Relaxed structures: P21/c MoO2(10-1) on Pnma Co2Si(001)

2 cells of MoO2(10-1) on 3 of Co2Si(001), with [010] along [100]; the film is strained by −1.4% and −1.4% in the plane and +1.7% along its normal. The learned potential PET-MAD placed the film on the substrate, for up to three pairs of terminations. DFT then relaxed up to 6 Å on each side of the interface, with the rest of the substrate held and the rest of the film rigid, and the same atoms of each slab alone.

The interface (48 Co, 20 Mo, 40 O and 24 Si atoms), relaxed in r2SCAN+rVV10:
132
Lattice="0 4.7977 0 -10.9778 0 0 0 0 40.32" pbc="T T F"
Co -10.064 1.403 7.108
Co -6.404 1.403 7.108
Co -2.745 1.403 7.108
Si -10.066 3.732 7.261
Si -6.407 3.732 7.261
Si -2.747 3.732 7.261
Co -8.235 0.183 8.024
Co -4.576 0.183 8.024
Co -0.917 0.183 8.024
Co -8.236 2.614 8.378
Co -4.577 2.614 8.378
Co -0.918 2.614 8.378
Si -10.064 1.503 9.292
Si -6.405 1.503 9.292
Si -2.746 1.503 9.292
Co -10.064 3.973 9.555
Co -6.405 3.973 9.555
Co -2.745 3.973 9.555
Co -8.235 0.811 10.395
Co -4.576 0.811 10.395
Co -0.917 0.811 10.395
Si -8.233 3.324 10.677
Si -4.574 3.324 10.677
Si -0.915 3.324 10.677
Co -10.063 2.221 11.494
Co -6.404 2.221 11.494
Co -2.744 2.221 11.494
Co -10.063 4.617 11.926
Co -6.404 4.617 11.926
Co -2.745 4.617 11.926
Si -8.233 0.953 12.692
Si -4.574 0.953 12.692
Si -0.915 0.953 12.692
Co -8.233 3.225 12.978
Co -4.574 3.225 12.978
Co -0.915 3.225 12.978
Co -10.063 1.573 13.884
Co -6.404 1.573 13.884
Co -2.744 1.573 13.884
Si -10.063 3.844 14.169
Si -6.404 3.844 14.169
Si -2.744 3.844 14.169
Co -4.572 0.199 14.948
Co -8.235 0.205 14.959
Co -0.913 0.207 14.97
Co -8.248 2.6 15.388
Co -4.563 2.594 15.38
Co -0.906 2.602 15.402
Si -10.079 1.482 16.216
Si -6.404 1.45 16.178
Si -2.717 1.466 16.188
Co -6.406 3.981 16.436
Co -10.083 4.006 16.482
Co -2.724 3.984 16.464
Co -4.536 0.818 17.331
Co -8.254 0.846 17.37
Co -0.914 0.836 17.447
Si -8.249 3.336 17.609
Si -4.569 3.314 17.597
Si -0.917 3.322 17.66
Co -6.369 2.182 18.387
Co -10.034 2.189 18.515
Co -2.782 2.163 18.471
Co -6.358 4.619 18.759
Co -2.847 4.538 18.879
Co -10.095 4.619 18.93
Si -8.161 0.789 19.68
Si -4.622 0.857 19.686
Si -1.105 0.715 19.788
Co -7.952 3.295 19.855
Co -4.689 3.293 19.909
Co -0.894 3.181 19.96
O -7.776 1.796 21.049
O -1.738 1.756 21.098
O -4.755 1.86 21.122
O -10.428 2.587 21.118
Mo -3.228 3.141 21.904
Mo -6.3 3.107 21.992
Mo -8.796 3.313 21.999
Mo -0.795 3.123 22.356
O -4.763 4.191 22.838
O -10.276 4.385 22.895
O -7.494 4.362 23
O -2.141 4.364 23.034
O -3.433 1.925 23.394
O -6.227 1.818 23.474
O -8.94 2.016 23.453
O -0.767 1.809 23.662
Mo -4.713 0.742 24.374
Mo -10.14 0.782 24.477
Mo -7.715 0.856 24.535
Mo -2.293 0.825 24.592
O -6.199 4.584 25.423
O -0.708 4.572 25.425
O -8.972 4.477 25.582
O -3.541 4.469 25.581
O -4.86 2.08 25.826
O -10.338 2.069 25.883
O -7.665 2.183 25.993
O -2.187 2.175 26.004
Mo -6.121 3.221 26.873
Mo -0.632 3.221 26.873
Mo -9.164 3.147 27.022
Mo -3.675 3.147 27.022
O -7.622 4.162 27.945
O -2.133 4.162 27.945
O -10.421 4.244 28.093
O -4.932 4.244 28.093
O -6.262 1.87 28.306
O -0.773 1.87 28.306
O -9.078 1.768 28.456
O -3.589 1.768 28.456
Mo -7.539 0.743 29.331
Mo -2.05 0.743 29.331
Mo -10.571 0.795 29.447
Mo -5.082 0.795 29.447
O -9.017 4.567 30.445
O -3.528 4.567 30.445
O -6.352 4.489 30.554
O -0.863 4.489 30.554
O -7.688 2.038 30.861
O -2.199 2.038 30.861
O -10.461 2.086 31.011
O -4.972 2.086 31.011
Mo -9.001 3.24 31.76
Mo -3.512 3.24 31.76
Mo -6.441 3.192 31.886
Mo -0.952 3.192 31.886
O -10.433 3.728 32.95
O -4.944 3.728 32.95
O -7.774 3.269 33.226
O -2.285 3.269 33.226

The strained slab of P21/c MoO2(10-1) alone (20 Mo and 40 O atoms), relaxed in r2SCAN+rVV10:
60
Lattice="0 4.7977 0 -10.9778 0 0 0 0 25.6" pbc="T T F"
O -10.348 2.889 6.674
O -7.526 2.913 6.662
O -4.857 2.904 6.669
O -2.034 2.899 6.668
Mo -8.93 3.279 7.916
Mo -3.443 3.279 7.914
Mo -6.197 3.236 8.025
Mo -0.709 3.233 8.029
O -10.3 4.527 8.619
O -4.813 4.524 8.623
O -7.571 4.516 8.677
O -2.086 4.517 8.672
O -8.926 2.053 9.276
O -3.439 2.053 9.276
O -6.204 1.923 9.358
O -0.716 1.922 9.36
Mo -10.154 0.843 10.318
Mo -4.667 0.844 10.318
Mo -7.723 0.879 10.398
Mo -2.236 0.878 10.399
O -6.184 4.612 11.244
O -0.695 4.613 11.243
O -8.966 4.502 11.397
O -3.477 4.501 11.396
O -10.324 2.115 11.717
O -4.835 2.116 11.717
O -7.643 2.217 11.832
O -2.154 2.216 11.831
Mo -6.095 3.27 12.727
Mo -0.606 3.27 12.727
Mo -9.138 3.196 12.875
Mo -3.649 3.196 12.875
O -7.595 4.211 13.798
O -2.107 4.211 13.798
O -10.395 4.293 13.947
O -4.906 4.293 13.947
O -6.236 1.919 14.16
O -0.747 1.919 14.16
O -9.052 1.817 14.309
O -3.563 1.817 14.309
Mo -7.513 0.792 15.185
Mo -2.024 0.792 15.185
Mo -10.545 0.844 15.3
Mo -5.056 0.844 15.3
O -8.991 4.616 16.299
O -3.502 4.616 16.299
O -6.326 4.538 16.407
O -0.837 4.538 16.407
O -7.661 2.087 16.714
O -2.173 2.087 16.714
O -10.435 2.135 16.865
O -4.946 2.135 16.865
Mo -8.974 3.289 17.614
Mo -3.485 3.289 17.614
Mo -6.415 3.241 17.739
Mo -0.926 3.241 17.739
O -10.407 3.777 18.803
O -4.918 3.777 18.803
O -7.747 3.318 19.08
O -2.259 3.318 19.08
